Relaxed structures: In0.3125Al0.25Ga0.4375As/Si0.03125Ge0.96875 on GaAs(110)

Each layer is strained to the substrate's lattice, and an alloy is one quasirandom cell.

Bulk In0.3125Al0.25Ga0.4375As, strained in its (110) plane (4 Al, 16 As, 7 Ga and 5 In atoms), relaxed in r2SCAN+rVV10:
32
Lattice="7.9917 0 0 0 11.302 0 0 0 8.3217" pbc="T T T"
As 6.005 4.327 0.941
As 1.99 4.425 1.039
Ga 7.969 5.746 1.02
Al 4.02 5.751 1.024
As 2.012 9.867 1.026
As 5.976 9.85 1.038
Ga 7.976 11.235 1.025
Al 4.006 11.253 1.021
As 3.994 1.284 3.013
As 7.984 7.132 3.01
As 7.986 1.211 3.127
In 1.979 2.848 3.082
In 6.007 2.857 3.09
As 4.014 7.067 3.123
Al 2.006 8.491 3.088
Ga 5.993 8.493 3.087
As 2.094 4.311 5.196
Al 4.024 5.737 5.218
In 7.967 5.752 5.211
As 6.076 9.741 5.203
As 1.909 9.757 5.211
Ga 7.975 11.227 5.222
In 4.005 11.261 5.226
As 5.903 4.213 5.305
As 7.906 1.301 7.283
Ga 6.008 2.831 7.318
In 1.984 2.852 7.315
As 3.998 7.091 7.28
Ga 2.003 8.497 7.313
Ga 5.99 8.497 7.314
As 4.086 1.378 7.396
As 7.991 7.153 7.383

A superlattice of the two layers (8 Al, 32 As, 14 Ga, 62 Ge, 10 In and 2 Si atoms), relaxed in r2SCAN:
128
Lattice="7.9917 0 0 0 11.302 0 0 0 32.5982" pbc="T T T"
As 1.989 4.284 0.946
Ga 7.99 5.695 0.931
As 6.006 4.278 0.98
As 5.993 9.82 1.05
Ga 0.004 11.238 1.031
Al 3.992 11.213 0.978
Al 4 5.675 1.054
As 2.001 9.803 1.068
As 3.998 1.179 3.015
In 1.978 2.741 3.04
As 0.001 7.011 2.983
In 6.01 2.753 3.102
Al 2 8.382 3.105
Ga 6 8.385 3.069
As 7.988 1.112 3.18
As 4.007 6.965 3.156
As 2.096 4.212 5.155
Al 4.022 5.637 5.238
In 7.967 5.652 5.201
As 6.077 9.629 5.191
As 1.909 9.655 5.217
In 4.007 11.156 5.228
As 5.901 4.116 5.31
Ga 7.973 11.119 5.252
As 7.904 1.202 7.296
Ga 6.005 2.727 7.316
In 1.982 2.751 7.28
As 3.996 6.985 7.292
Ga 2.002 8.391 7.31
Ga 5.991 8.386 7.302
As 4.083 1.275 7.394
As 0 7.045 7.379
As 6.004 4.222 9.256
As 1.991 4.313 9.336
Al 4.018 5.639 9.345
Ga 7.971 5.637 9.337
As 2.012 9.767 9.337
As 5.976 9.75 9.34
Al 4.006 11.152 9.343
Ga 7.976 11.136 9.353
As 3.996 1.182 11.338
As 7.984 7.022 11.326
As 7.983 1.116 11.448
In 1.979 2.747 11.389
In 6.004 2.763 11.409
As 4.013 6.96 11.432
Al 2.006 8.378 11.38
Ga 5.993 8.383 11.377
As 2.092 4.217 13.502
Al 4.021 5.639 13.529
In 7.966 5.662 13.546
As 1.908 9.632 13.496
As 6.075 9.612 13.494
In 4.004 11.136 13.542
Ga 7.973 11.095 13.517
As 5.901 4.122 13.62
As 7.905 1.238 15.545
As 3.996 7.042 15.576
As 4.076 1.332 15.671
In 1.971 2.823 15.667
Ga 6.008 2.792 15.67
As 0.002 7.089 15.727
Ga 2.003 8.479 15.658
Ga 5.99 8.474 15.667
Si 7.977 0.035 17.614
Ge 6.007 4.276 17.607
Ge 6.02 9.948 17.617
Ge 1.972 9.975 17.585
Ge 4.009 0.026 17.715
Ge 1.988 4.364 17.715
Ge 4.018 5.711 17.652
Ge 7.971 5.719 17.737
Ge 0 1.491 19.56
Ge 3.996 1.527 19.644
Ge 6.001 2.923 19.635
Ge 4.006 7.185 19.613
Ge 1.994 8.591 19.613
Ge 1.99 2.926 19.668
Ge 7.981 7.19 19.672
Ge 5.997 8.599 19.653
Ge 0.004 0.103 21.602
Ge 3.991 0.106 21.635
Ge 6 4.33 21.637
Ge 0.002 5.748 21.643
Ge 3.994 5.746 21.612
Ge 1.999 9.987 21.625
Ge 5.992 10.004 21.645
Ge 1.991 4.326 21.664
Ge 0.002 1.489 23.64
Ge 3.994 1.516 23.632
Ge 5.999 2.918 23.636
Ge 3.997 7.171 23.617
Ge 7.991 7.169 23.628
Ge 1.994 8.584 23.631
Ge 5.998 8.587 23.638
Ge 1.993 2.92 23.656
Si 0 0.097 25.613
Ge 3.997 0.095 25.618
Ge 1.997 4.346 25.634
Ge 5.995 4.342 25.625
Ge -0.001 5.757 25.619
Ge 3.997 5.757 25.617
Ge 1.97 10.01 25.629
Ge 6.022 10.01 25.634
Ge 0.001 1.487 27.583
Ge 3.996 1.515 27.602
Ge 1.993 2.916 27.612
Ge 6 2.915 27.611
Ge 0 7.167 27.611
Ge 3.998 7.172 27.616
Ge 1.994 8.586 27.633
Ge 5.999 8.587 27.635
Ge 0.001 0.118 29.625
Ge 3.997 0.13 29.609
Ge 1.996 4.335 29.601
Ge 5.998 4.332 29.61
Ge 0.001 5.748 29.594
Ge 3.998 5.751 29.616
Ge 2.003 10.014 29.631
Ge 5.991 10.016 29.629
Ge 2.003 2.866 31.556
Ge 5.993 2.863 31.575
Ge -0.001 7.134 31.592
Ge 2.006 8.514 31.57
Ge 5.987 8.517 31.566
Ge 0.004 1.453 31.686
Ge 3.996 1.454 31.659
Ge 3.999 7.108 31.655
